Relaxed structures: Fm-3m YSb(100) on Fm-3m Cu(100)

5 cells of YSb(100) on 16 of Cu(100), with [031] along [011]; the film is strained by +3.1% and +3.1% in the plane and −0.7% along its normal. The learned potential PET-MAD placed the film on the substrate, for up to three pairs of terminations. DFT then relaxed up to 6 Å on each side of the interface, with the rest of the substrate held and the rest of the film rigid, and the same atoms of each slab alone.

The interface (112 Cu, 20 Sb and 20 Y atoms), relaxed in r2SCAN+rVV10:
152
Lattice="10.0957 0 0 0 10.0957 0 0 0 35.84" pbc="T T F"
Cu 0 2.523 6.809
Cu 2.524 2.523 6.809
Cu 5.048 2.523 6.809
Cu 7.572 2.523 6.809
Cu 0 5.047 6.809
Cu 2.524 5.047 6.809
Cu 5.048 5.047 6.809
Cu 7.572 5.047 6.809
Cu 0 7.571 6.809
Cu 2.524 7.571 6.809
Cu 5.048 7.571 6.809
Cu 7.572 7.571 6.809
Cu 0 10.095 6.809
Cu 2.524 10.095 6.809
Cu 5.048 10.095 6.809
Cu 7.572 10.095 6.809
Cu 1.261 1.261 8.527
Cu 3.785 1.261 8.527
Cu 6.309 1.261 8.527
Cu 8.833 1.261 8.527
Cu 1.261 3.784 8.527
Cu 3.785 3.784 8.527
Cu 6.309 3.784 8.527
Cu 8.833 3.784 8.527
Cu 1.261 6.308 8.527
Cu 3.785 6.308 8.527
Cu 6.309 6.308 8.527
Cu 8.833 6.308 8.527
Cu 1.261 8.832 8.527
Cu 3.785 8.832 8.527
Cu 6.309 8.832 8.527
Cu 8.833 8.832 8.527
Cu 0.001 0.001 10.304
Cu 2.525 0.001 10.304
Cu 5.048 0.001 10.304
Cu 7.572 0.001 10.304
Cu 0.001 2.525 10.304
Cu 2.525 2.525 10.304
Cu 5.048 2.525 10.304
Cu 7.572 2.525 10.304
Cu 0.001 5.049 10.304
Cu 2.525 5.049 10.304
Cu 5.048 5.049 10.304
Cu 7.572 5.049 10.304
Cu 0.001 7.573 10.304
Cu 2.525 7.573 10.304
Cu 5.048 7.573 10.304
Cu 7.572 7.573 10.304
Cu 1.262 1.262 12.058
Cu 3.786 1.262 12.058
Cu 6.31 1.262 12.058
Cu 8.834 1.262 12.058
Cu 1.262 3.786 12.058
Cu 3.786 3.786 12.058
Cu 6.31 3.786 12.058
Cu 8.834 3.786 12.058
Cu 1.262 6.31 12.058
Cu 3.786 6.31 12.058
Cu 6.31 6.31 12.058
Cu 8.834 6.31 12.058
Cu 1.262 8.834 12.058
Cu 3.786 8.834 12.058
Cu 6.31 8.834 12.058
Cu 8.834 8.834 12.058
Cu 2.538 0.017 13.821
Cu 5.051 0.002 13.827
Cu 0.015 2.532 13.832
Cu 2.519 2.538 13.832
Cu 5.051 2.528 13.829
Cu 7.589 2.511 13.821
Cu 0.008 5.037 13.832
Cu 2.513 5.043 13.832
Cu 7.568 5.043 13.828
Cu 5.034 5.062 13.822
Cu 2.52 7.576 13.83
Cu 5.044 7.575 13.828
Cu 7.565 7.566 13.828
Cu 10.081 7.558 13.822
Cu 0.005 10.093 13.827
Cu 7.575 10.09 13.826
Cu 6.323 1.234 15.612
Cu 8.878 1.223 15.615
Cu 1.274 1.308 15.597
Cu 3.823 1.301 15.618
Cu 3.748 3.796 15.596
Cu 6.311 3.787 15.558
Cu 8.881 3.779 15.597
Cu 1.255 6.271 15.596
Cu 3.751 6.348 15.62
Cu 6.295 6.33 15.628
Cu 8.792 6.271 15.615
Cu 1.262 8.84 15.558
Cu 3.807 8.848 15.622
Cu 6.308 8.829 15.607
Cu 8.806 8.822 15.617
Cu 1.267 3.789 15.755
Cu 2.515 0.062 17.248
Cu 7.63 2.526 17.225
Cu 0.002 7.521 17.227
Cu 4.994 5.034 17.25
Cu 5.043 0.011 17.431
Cu 7.587 0.008 17.432
Cu 5.168 2.545 17.399
Cu 7.463 5.012 17.408
Cu 5.029 7.565 17.443
Cu 7.578 7.553 17.444
Cu 2.488 7.693 17.404
Cu 0.026 9.986 17.402
Cu 0.04 2.44 17.499
Cu 2.624 2.568 17.498
Cu 10.013 5.019 17.494
Cu 2.492 5.148 17.492
Sb 6.349 8.855 19.568
Sb 0.293 0.85 19.778
Sb 4.265 2.793 19.787
Sb 8.443 4.841 19.785
Sb 2.343 6.768 19.794
Y 7.322 1.835 19.874
Y 5.399 5.79 19.889
Y 9.433 7.896 19.875
Y 3.292 9.822 19.886
Y 1.303 3.814 19.958
Y 6.362 8.862 22.838
Y 0.29 0.785 22.867
Sb 7.355 1.789 22.904
Y 4.34 2.793 22.869
Y 8.38 4.833 22.869
Sb 5.366 5.838 22.912
Y 2.331 6.841 22.871
Sb 9.383 7.867 22.906
Sb 3.336 9.856 22.91
Sb 1.311 3.812 22.951
Sb 0.301 0.783 25.921
Sb 4.34 2.803 25.921
Sb 8.378 4.822 25.921
Sb 2.32 6.841 25.921
Sb 6.359 8.86 25.921
Y 7.371 1.793 25.99
Y 1.313 3.812 25.99
Y 5.351 5.831 25.99
Y 9.39 7.85 25.99
Y 3.332 9.869 25.99
Y 0.298 0.782 28.889
Y 4.336 2.802 28.889
Y 8.374 4.821 28.889
Y 2.317 6.84 28.889
Y 6.355 8.859 28.889
Sb 7.368 1.792 29.112
Sb 1.31 3.811 29.112
Sb 5.349 5.83 29.112
Sb 9.387 7.849 29.112
Sb 3.329 9.868 29.112

The strained slab of Fm-3m YSb(100) alone (20 Sb and 20 Y atoms), relaxed in r2SCAN+rVV10:
40
Lattice="10.0957 0 0 0 10.0957 0 0 0 22.4" pbc="T T F"
Sb 0.306 0.788 6.499
Sb 4.345 2.808 6.499
Sb 8.383 4.827 6.499
Sb 2.325 6.846 6.499
Sb 6.364 8.865 6.499
Y 7.373 1.798 6.721
Y 1.315 3.817 6.721
Y 5.353 5.836 6.721
Y 9.392 7.856 6.721
Y 3.334 9.875 6.721
Y 0.306 0.787 9.622
Y 4.344 2.806 9.622
Y 8.382 4.825 9.622
Y 2.325 6.844 9.622
Y 6.363 8.864 9.622
Sb 7.373 1.797 9.704
Sb 1.315 3.816 9.704
Sb 5.353 5.835 9.704
Sb 9.392 7.854 9.704
Sb 3.334 9.873 9.704
Sb 0.304 0.785 12.701
Sb 4.342 2.804 12.701
Sb 8.38 4.824 12.701
Sb 2.323 6.843 12.701
Sb 6.361 8.862 12.701
Y 7.373 1.795 12.77
Y 1.316 3.814 12.77
Y 5.354 5.833 12.77
Y 9.392 7.852 12.77
Y 3.335 9.871 12.77
Y 0.3 0.784 15.67
Y 4.338 2.804 15.67
Y 8.377 4.823 15.67
Y 2.319 6.842 15.67
Y 6.357 8.861 15.67
Sb 7.37 1.794 15.893
Sb 1.313 3.813 15.893
Sb 5.351 5.832 15.893
Sb 9.389 7.851 15.893
Sb 3.332 9.87 15.893
